Relaxed surfaces of Ca3Au2Bi (Pnma)

Miller indices refer to the conventional cell with roughly a = 12.0 Å, b = 4.6 Å, c = 11.9 Å. A slab's termination, or an adsorbate's site, needn't be the most stable one. Unless it was free, the lattice is the bulk crystal's, which may come from another functional.

A (101) slab (16 Au, 8 Bi and 24 Ca atoms), relaxed in r2SCAN+rVV10:
48
Lattice="4.5631 0 0 0 16.9279 0 0 0 31.2537" pbc="T T F"
Ca 1.141 16.805 7.603
Ca 3.422 13.194 8.152
Ca 1.141 4.158 8.719
Bi 3.422 10.084 8.651
Bi 3.422 1.975 8.869
Au 3.422 15.941 9.307
Ca 1.141 7.902 9.643
Au 1.141 14.313 9.719
Au 3.422 5.82 9.889
Ca 1.141 11.277 10.688
Ca 1.141 0.479 10.986
Au 1.141 5.29 11.435
Au 3.422 9.239 11.389
Ca 3.422 14.17 11.785
Ca 3.422 3.356 12.09
Au 3.422 0.39 12.984
Ca 3.422 6.766 13.01
Au 1.141 8.732 13.1
Au 1.141 15.604 13.393
Bi 1.141 12.637 13.781
Ca 3.422 10.399 14.181
Bi 1.141 4.697 14.342
Ca 1.141 1.388 14.712
Ca 3.422 14.772 15.271
Ca 1.141 7.709 15.983
Ca 3.422 4.164 16.542
Bi 3.422 0.856 16.911
Ca 1.141 12.082 17.073
Bi 3.422 9.843 17.473
Au 3.422 6.877 17.861
Au 3.422 13.749 18.154
Ca 1.141 15.714 18.243
Au 1.141 5.163 18.27
Ca 1.141 2.197 19.163
Ca 1.141 8.311 19.469
Au 3.422 0.263 19.819
Au 1.141 13.242 19.864
Ca 3.422 5.073 20.268
Ca 3.422 11.204 20.565
Au 1.141 16.661 21.365
Au 3.422 8.167 21.535
Ca 3.422 14.578 21.61
Au 1.141 6.54 21.947
Bi 1.141 3.577 22.384
Ca 3.422 1.394 22.535
Bi 1.141 12.397 22.603
Ca 1.141 9.287 23.101
Ca 3.422 5.676 23.651

A (001) slab (8 Au, 4 Bi and 12 Ca atoms), relaxed in r2SCAN+rVV10:
24
Lattice="4.5631 0 0 0 12.3747 0 0 0 25.8499" pbc="T T F"
Bi 3.422 3.682 7.679
Ca 1.141 1.556 7.769
Au 1.141 10.891 8.623
Ca 1.141 5.622 8.72
Au 3.422 0.095 9.319
Ca 3.422 9.173 9.432
Ca 3.422 2.833 10.737
Au 3.422 6.264 10.661
Ca 1.141 11.941 11.321
Au 1.141 4.75 11.584
Ca 1.141 7.668 12.093
Bi 3.422 10.117 12.661
Bi 1.141 2.258 13.189
Ca 3.422 4.707 13.757
Au 3.422 7.625 14.266
Ca 3.422 0.434 14.529
Ca 1.141 9.542 15.113
Au 1.141 6.111 15.189
Ca 1.141 3.202 16.418
Au 1.141 12.28 16.531
Ca 3.422 6.752 17.13
Au 3.422 1.484 17.227
Ca 3.422 10.818 18.081
Bi 1.141 8.693 18.171

A (100) slab (8 Au, 4 Bi and 12 Ca atoms), relaxed in r2SCAN+rVV10 with the first 10 atoms held:
24
Lattice="4.5631 0 0 0 11.5508 0 0 0 26.609" pbc="T T F"
Ca 3.422 7.39 11.035
Au 3.422 2.203 11.383
Au 1.141 9.348 11.47
Ca 1.141 4.161 11.817
Au 1.141 1.358 12.912
Ca 3.422 10.75 12.906
Bi 3.422 5.415 13.697
Ca 1.141 7.965 14.252
Ca 3.422 2.19 14.788
Bi 1.141 11.19 15.342
Bi 3.422 0.288 7.594
Ca 1.141 9.268 8.219
Ca 3.422 3.824 8.67
Bi 1.141 6.023 9.111
Ca 1.141 0.835 9.919
Au 3.422 10.241 9.958
Ca 1.141 5.007 16.091
Au 3.422 7.108 16.099
Ca 3.422 9.817 17.202
Au 3.422 3.506 17.559
Au 1.141 7.783 17.628
Ca 1.141 1.642 18.012
Au 1.141 4.517 18.948
Ca 3.422 6.435 19.058

A (201) slab (16 Au, 8 Bi and 24 Ca atoms), relaxed in r2SCAN+rVV10 with the first 17 atoms held:
48
Lattice="4.5631 0 0 0 26.2072 0 0 0 27.4402" pbc="T T F"
Ca 1.141 15.869 12.964
Bi 1.141 0.638 13.061
Ca 3.422 18.96 13.093
Ca 1.141 12.345 13.211
Au 3.422 22.327 13.168
Ca 1.141 8.499 13.274
Ca 1.141 3.996 13.623
Au 3.422 10.43 13.815
Au 1.141 20.86 14.117
Au 3.422 14.25 14.225
Bi 3.422 6.506 14.339
Ca 1.141 23.847 14.476
Ca 3.422 0.856 15.311
Bi 1.141 18.197 15.448
Au 1.141 10.453 15.562
Au 3.422 3.843 15.67
Au 1.141 14.273 15.972
Ca 1.141 2.2 7.824
Ca 1.141 24.518 7.937
Ca 1.141 5.967 8.096
Ca 1.141 20.045 8.252
Au 3.422 0.334 8.465
Au 3.422 4.123 8.702
Bi 3.422 22.422 8.736
Ca 3.422 16.741 9.983
Au 1.141 0.268 10.144
Bi 1.141 8.375 10.07
Au 3.422 19.737 10.136
Au 1.141 4.079 10.501
Ca 3.422 10.464 10.704
Ca 3.422 2.149 11.094
Ca 3.422 6.198 11.055
Au 1.141 18.311 11.071
Ca 1.141 21.703 11.238
Bi 3.422 13.785 11.303
Ca 3.422 24.809 11.354
Ca 3.422 20.916 16.099
Ca 3.422 16.223 16.44
Ca 1.141 5.662 16.641
Au 1.141 2.582 16.693
Bi 3.422 24.05 16.716
Ca 3.422 8.735 16.842
Ca 3.422 12.341 16.77
Bi 1.141 10.439 18.416
Ca 3.422 2.877 18.607
Au 3.422 6.152 18.625
Au 1.141 4.637 19.364
Ca 1.141 7.643 19.825
